Relaxed structures from a DFT study of these cases:
- In in place of one Al atom in the top plane of the Al/Sc-terminated Al3Sc(111) surface
- In in place of one Al atom 2.5 Å below the Al/Sc-terminated Al3Sc(111) surface
- In in place of one Al atom 4.9 Å below the Al/Sc-terminated Al3Sc(111) surface

They can include metastable forms, forms that only their symmetry keeps from distorting, and reference structures, such as a clean host or a free molecule. Many lattices were held, and may come from another functional. Learned potentials proposed many of the starting structures, and made any amorphous part.

A slab (53 Al, 1 In and 18 Sc atoms), relaxed in rev-vdW-DF2 with the first 24 atoms held:
72
Lattice="10.0212 0 0 -5.0106 8.6786 0 0 0 25.3" pbc="T T F"
Sc 3.34 0 5.5
Al 8.351 0 5.5
Al 0.835 1.446 5.5
Al 5.846 1.446 5.5
Sc -1.67 2.893 5.5
Al 3.34 2.893 5.5
Al 0.835 4.339 5.5
Al 5.846 4.339 5.5
Al -1.67 5.786 5.5
Sc 3.34 5.786 5.5
Al -4.176 7.232 5.5
Al 0.835 7.232 5.5
Al 1.67 0 7.862
Sc 6.681 0 7.862
Al -0.835 1.446 7.862
Al 4.176 1.446 7.862
Sc 1.67 2.893 7.862
Al 6.681 2.893 7.862
Al -0.835 4.339 7.862
Al 4.175 4.339 7.862
Sc -3.34 5.786 7.862
Al 1.67 5.786 7.862
Al -0.835 7.232 7.862
Al 4.175 7.232 7.862
Sc 0.001 0 10.236
Al 5.017 0 10.242
Al 7.516 1.447 10.24
Al 2.502 1.451 10.24
Al 0.005 2.892 10.243
Sc 5.01 2.893 10.236
Al -2.508 4.343 10.243
Al 2.505 4.34 10.239
Sc 0.001 5.787 10.235
Al 5.017 5.786 10.241
Al -2.505 7.232 10.239
Al 2.502 7.238 10.242
Sc 3.343 0.004 12.618
Al 8.349 0 12.608
Al 0.83 1.438 12.618
Al 5.846 1.445 12.608
Sc -1.67 2.893 12.623
Al 3.34 2.894 12.607
Al 0.833 4.34 12.607
Al 5.841 4.331 12.618
Al -1.67 5.785 12.607
Sc 3.342 5.79 12.618
Al -4.175 7.233 12.607
Al 0.832 7.227 12.615
Sc 1.671 2.892 14.946
Sc 6.679 5.786 14.946
Sc 6.68 -0.001 14.961
Al 4.169 1.427 15.031
Al -0.846 1.47 15.024
Al 6.707 2.895 15.024
Al -0.846 4.321 15.02
Al 4.157 4.367 15.016
Al 1.694 5.782 15.006
Al 4.162 7.217 15.031
Al -0.851 7.251 15.006
Al -3.307 8.677 15.016
Sc 4.995 2.91 17.298
Sc 0.002 5.79 17.289
Sc -4.988 8.673 17.298
Al 2.516 1.436 17.482
Al 0.033 2.916 17.492
Al -2.502 4.379 17.493
Al 2.516 4.36 17.532
Al 4.996 5.79 17.482
Al 2.533 7.168 17.477
Al -2.493 7.252 17.533
Al -0.069 8.67 17.477
In 7.519 1.452 17.93

A slab (53 Al, 1 In and 18 Sc atoms), relaxed in rev-vdW-DF2 with the first 24 atoms held:
72
Lattice="10.0212 0 0 -5.0106 8.6786 0 0 0 25.3" pbc="T T F"
Sc 3.34 0 5.5
Al 8.351 0 5.5
Al 0.835 1.446 5.5
Al 5.846 1.446 5.5
Sc -1.67 2.893 5.5
Al 3.34 2.893 5.5
Al 0.835 4.339 5.5
Al 5.846 4.339 5.5
Al -1.67 5.786 5.5
Sc 3.34 5.786 5.5
Al -4.176 7.232 5.5
Al 0.835 7.232 5.5
Al 1.67 0 7.862
Sc 6.681 0 7.862
Al -0.835 1.446 7.862
Al 4.176 1.446 7.862
Sc 1.67 2.893 7.862
Al 6.681 2.893 7.862
Al -0.835 4.339 7.862
Al 4.175 4.339 7.862
Sc -3.34 5.786 7.862
Al 1.67 5.786 7.862
Al -0.835 7.232 7.862
Al 4.175 7.232 7.862
Sc -0.001 0.004 10.238
Al 7.515 1.444 10.236
Al 2.505 1.453 10.244
Al 0.007 2.892 10.238
Sc 5.014 2.894 10.238
Al -2.509 4.345 10.238
Al 2.511 4.342 10.236
Sc 0 5.786 10.236
Al 5.017 5.788 10.245
Al -2.506 7.239 10.236
Al 2.502 7.236 10.245
Al 0.005 8.677 10.246
Sc 3.341 0.004 12.631
Al 0.831 1.444 12.619
Al 5.845 1.44 12.608
Al 3.351 2.893 12.61
Sc 8.345 2.883 12.602
Al 0.861 4.328 12.581
Al 5.845 4.336 12.619
Al -1.694 5.803 12.581
Sc 3.343 5.789 12.631
Al -4.182 7.242 12.61
Al 0.824 7.214 12.633
Al 3.334 8.675 12.608
Al 1.698 0.006 15.031
Sc 6.683 0.005 14.955
Al 4.168 1.431 15.039
Al 9.179 1.419 15.014
Sc 1.703 2.878 14.959
Al 6.659 2.874 15.013
Al 4.165 4.367 15.031
Sc 6.65 5.808 14.96
Al 4.164 7.219 15.039
In -0.85 4.317 15.086
Al 1.742 5.806 15.067
Al -0.854 7.306 15.068
Sc 0.009 0.013 17.315
Sc 5.016 2.908 17.315
Sc 0.019 5.821 17.39
Al 5.01 0.024 17.535
Al 2.523 1.437 17.515
Al 7.536 1.484 17.535
Al 4.991 5.798 17.515
Al 2.524 7.246 17.536
Al 0.018 2.895 17.63
Al -2.514 4.357 17.633
Al 2.522 4.371 17.563
Al -2.489 7.263 17.563

A slab (53 Al, 1 In and 18 Sc atoms), relaxed in rev-vdW-DF2 with the first 24 atoms held:
72
Lattice="10.0212 0 0 -5.0106 8.6786 0 0 0 25.3" pbc="T T F"
Sc 3.34 0 5.5
Al 8.351 0 5.5
Al 0.835 1.446 5.5
Al 5.846 1.446 5.5
Sc -1.67 2.893 5.5
Al 3.34 2.893 5.5
Al 0.835 4.339 5.5
Al 5.846 4.339 5.5
Al -1.67 5.786 5.5
Sc 3.34 5.786 5.5
Al -4.176 7.232 5.5
Al 0.835 7.232 5.5
Al 1.67 0 7.862
Sc 6.681 0 7.862
Al -0.835 1.446 7.862
Al 4.176 1.446 7.862
Sc 1.67 2.893 7.862
Al 6.681 2.893 7.862
Al -0.835 4.339 7.862
Al 4.175 4.339 7.862
Sc -3.34 5.786 7.862
Al 1.67 5.786 7.862
Al -0.835 7.232 7.862
Al 4.175 7.232 7.862
Sc 0 0.006 10.243
Al 2.503 1.446 10.244
Al 7.517 1.449 10.245
Sc 5.004 2.881 10.22
Al -2.48 4.337 10.213
Al 2.507 4.342 10.245
Sc 0.005 5.788 10.243
Al 4.996 5.806 10.213
Al 0.001 8.676 10.244
Al 0.015 2.894 10.25
Al -2.509 7.226 10.253
Al 2.498 7.246 10.25
Sc 3.344 0.007 12.64
Al 8.356 0.003 12.625
Al 0.834 1.443 12.632
Al 5.854 1.4 12.614
Sc -1.639 2.881 12.639
Al 3.297 2.877 12.614
Al 0.836 4.344 12.624
Al -1.626 5.808 12.64
Sc 3.315 5.806 12.639
Al 0.832 7.229 12.632
Al -4.178 7.282 12.64
In 5.842 4.334 12.652
Sc 6.687 0.002 14.975
Al 4.175 1.447 15.047
Al -0.84 1.467 15.043
Sc 1.668 2.9 14.975
Al -0.844 4.326 15.05
Sc -3.325 5.814 15.023
Al 1.689 5.792 15.043
Al 1.709 0.014 15.051
Al 6.745 2.877 15.105
Al 4.128 4.388 15.106
Al 4.167 7.219 15.05
Al -0.843 7.273 15.051
Sc 0.006 0.006 17.327
Sc 5.014 2.9 17.344
Sc 0 5.794 17.326
Al 4.999 0.011 17.533
Al 2.519 1.445 17.533
Al -0.02 2.899 17.525
Al -2.488 4.326 17.544
Al 4.987 5.795 17.544
Al 2.518 7.219 17.526
Al 7.53 1.462 17.588
Al 2.511 4.36 17.588
Al -2.484 7.271 17.57
